Relaxed structures from a DFT study of the 180° domain wall on (10-10) in wurtzite Zn0.667Mg0.333O

They can include metastable forms and reference structures, such as a clean host or a free molecule. Learned potentials proposed many of the starting structures, and made any amorphous part.

The alloy with the wall at one place (Mg36O108Zn72), relaxed in r2SCAN+rVV10:
216
Lattice="10.3169 0 0 0 9.7155 0 0.0001 1.628 25.3606" pbc="T T T"
O 2.908 2.338 0.988
Zn 4.939 2.339 0.998
O 8.072 2.338 0.978
Zn 10.105 2.332 0.994
O 2.905 5.584 0.98
Zn 4.936 5.582 0.986
O 8.078 5.588 0.96
Zn 10.108 5.569 1.005
O 2.867 8.822 0.979
Zn 4.903 8.816 1.003
O 8.114 8.813 0.998
Mg 10.108 8.818 0.973
O 0.353 0.711 1.919
Mg 2.315 0.729 1.898
O 5.516 0.715 1.913
Mg 7.485 0.715 1.874
O 0.362 3.952 1.917
Zn 2.346 3.969 1.901
O 5.521 3.965 1.91
Zn 7.511 3.975 1.882
O 0.341 7.2 1.915
Zn 2.322 7.186 1.908
O 5.534 7.2 1.901
Mg 7.502 7.193 1.887
O 2.925 0.745 3.763
Mg 4.892 0.721 3.77
Mg 10.044 0.733 3.779
O 8.074 0.75 3.758
O 2.931 3.96 3.782
Zn 4.904 3.968 3.787
O 8.085 3.965 3.773
Zn 10.06 3.957 3.791
O 2.931 7.213 3.781
Zn 4.908 7.206 3.775
O 8.088 7.208 3.762
Zn 10.065 7.197 3.799
O 0.353 2.333 4.721
O 5.502 2.333 4.708
Mg 2.322 2.35 4.712
Mg 7.472 2.361 4.712
O 0.356 5.579 4.721
Zn 2.337 5.584 4.705
O 5.517 5.587 4.709
Zn 7.498 5.594 4.702
O 0.339 8.834 4.713
Zn 2.32 8.843 4.711
O 5.504 8.831 4.699
Zn 7.488 8.829 4.693
O 2.906 2.34 6.582
Zn 4.889 2.328 6.587
O 8.109 2.341 6.564
Mg 10.073 2.365 6.585
O 2.93 5.593 6.581
Zn 4.907 5.574 6.58
O 8.091 5.581 6.58
Zn 10.067 5.591 6.597
O 2.954 8.823 6.574
Mg 4.923 8.827 6.563
O 8.06 8.828 6.583
Zn 10.041 8.805 6.585
O 0.323 0.73 7.512
Zn 2.307 0.705 7.519
O 5.527 0.714 7.513
Mg 7.494 0.749 7.512
Zn 7.491 3.95 7.504
O 0.354 3.969 7.524
Zn 2.338 3.974 7.523
O 5.511 3.954 7.51
O 0.371 7.208 7.52
Mg 2.336 7.218 7.501
O 5.491 7.207 7.509
Zn 7.472 7.19 7.514
O 2.942 0.721 9.381
Mg 4.906 0.712 9.37
O 8.062 0.72 9.384
Zn 10.045 0.739 9.391
O 2.921 3.974 9.396
Zn 4.897 3.967 9.378
O 8.086 3.956 9.382
Zn 10.066 3.966 9.395
O 2.923 7.205 9.368
Zn 4.902 7.215 9.39
O 8.08 7.203 9.386
Zn 10.053 7.187 9.384
O 0.361 2.344 10.33
Mg 2.328 2.338 10.291
O 5.485 2.335 10.306
Zn 7.464 2.344 10.324
O 0.374 5.584 10.325
Mg 2.344 5.603 10.318
O 5.498 5.585 10.319
Zn 7.479 5.574 10.309
O 0.327 8.822 10.324
Zn 2.313 8.816 10.306
O 5.537 8.829 10.311
Mg 7.505 8.819 10.334
O 2.89 2.345 12.171
Zn 4.873 2.347 12.174
O 8.095 2.334 12.187
Mg 10.058 2.339 12.193
O 2.919 5.575 12.187
Zn 4.895 5.59 12.195
O 8.084 5.577 12.183
Zn 10.062 5.564 12.191
O 2.924 8.814 12.181
Zn 4.902 8.795 12.172
O 8.079 8.809 12.201
Zn 10.058 8.832 12.214
O 0.365 3.949 13.122
Mg 2.334 3.961 13.128
O 5.486 3.955 13.123
Zn 7.46 3.952 13.091
O 0.332 7.195 13.134
Zn 2.319 7.195 13.117
O 5.541 7.196 13.119
Mg 7.507 7.186 13.133
O 0.378 10.449 13.12
Mg 2.347 10.435 13.114
O 5.481 10.438 13.113
Zn 7.462 10.438 13.117
Mg 4.919 3.944 14.999
O 2.958 3.962 14.981
O 8.072 3.974 14.979
Zn 10.056 3.978 14.994
O 2.918 7.205 14.992
Zn 4.896 7.203 14.982
O 8.087 7.202 15.004
Zn 10.064 7.191 15.027
O 2.926 10.437 14.984
Zn 4.906 10.438 15.01
O 8.091 10.427 14.988
Zn 10.07 10.435 14.989
O 0.323 2.349 15.911
O 5.503 2.34 15.923
Zn 7.535 2.339 15.904
Zn 2.363 2.351 15.893
O 0.38 5.576 15.918
Mg 2.378 5.57 15.908
O 5.442 5.572 15.92
Zn 7.489 5.587 15.91
O 0.353 8.822 15.931
Mg 2.356 8.828 15.908
O 5.495 8.814 15.916
Mg 7.503 8.819 15.921
Zn 0.369 2.343 17.875
O 2.401 2.344 17.863
Zn 5.556 2.345 17.891
O 7.591 2.335 17.869
Zn 0.416 5.587 17.884
O 2.462 5.583 17.865
Mg 5.528 5.575 17.873
O 7.526 5.595 17.875
Zn 0.426 8.82 17.904
O 2.464 8.82 17.864
Mg 5.527 8.823 17.877
O 7.532 8.82 17.875
Zn 2.998 3.95 18.799
O 4.975 3.958 18.806
Zn 8.151 3.977 18.758
O 10.138 3.973 18.799
Zn 3.029 7.199 18.807
O 5.007 7.199 18.807
Mg 8.156 7.207 18.769
O 10.127 7.201 18.802
O 4.981 10.443 18.808
Mg 8.147 10.423 18.782
O 10.117 10.434 18.799
Zn 3.001 10.457 18.792
O 7.559 7.207 20.649
Mg 0.412 3.957 20.673
O 2.376 3.958 20.667
Zn 5.6 3.971 20.672
O 7.581 3.958 20.661
Mg 0.43 7.207 20.672
O 2.397 7.203 20.672
Mg 5.585 7.202 20.672
Zn 5.588 10.437 20.684
O 7.564 10.447 20.658
Zn 0.421 10.454 20.684
O 2.397 10.452 20.667
O 5.002 2.35 21.617
Mg 8.138 2.335 21.607
Zn 3.03 2.355 21.59
O 10.102 2.354 21.588
Zn 3.026 5.567 21.582
O 4.997 5.589 21.608
Zn 8.17 5.591 21.593
O 10.149 5.587 21.585
Zn 3.025 8.833 21.582
O 4.997 8.813 21.614
Zn 8.153 8.829 21.603
O 10.135 8.819 21.587
Zn 0.407 2.34 23.453
Zn 5.57 2.345 23.519
O 7.552 2.342 23.476
O 2.388 2.351 23.454
Zn 0.435 5.575 23.46
O 2.415 5.587 23.46
Mg 5.573 5.573 23.486
O 7.538 5.597 23.465
Zn 0.434 8.837 23.457
O 2.412 8.818 23.457
Mg 5.572 8.835 23.492
O 7.538 8.813 23.48
Zn 2.956 3.963 24.386
O 4.989 3.971 24.402
Zn 8.125 3.977 24.375
O 10.159 3.965 24.387
Mg 2.97 7.204 24.389
O 4.974 7.203 24.375
Mg 8.181 7.198 24.371
O 10.178 7.204 24.386
Zn 2.951 10.447 24.372
O 4.979 10.437 24.406
Zn 8.13 10.435 24.391
O 10.168 10.441 24.384
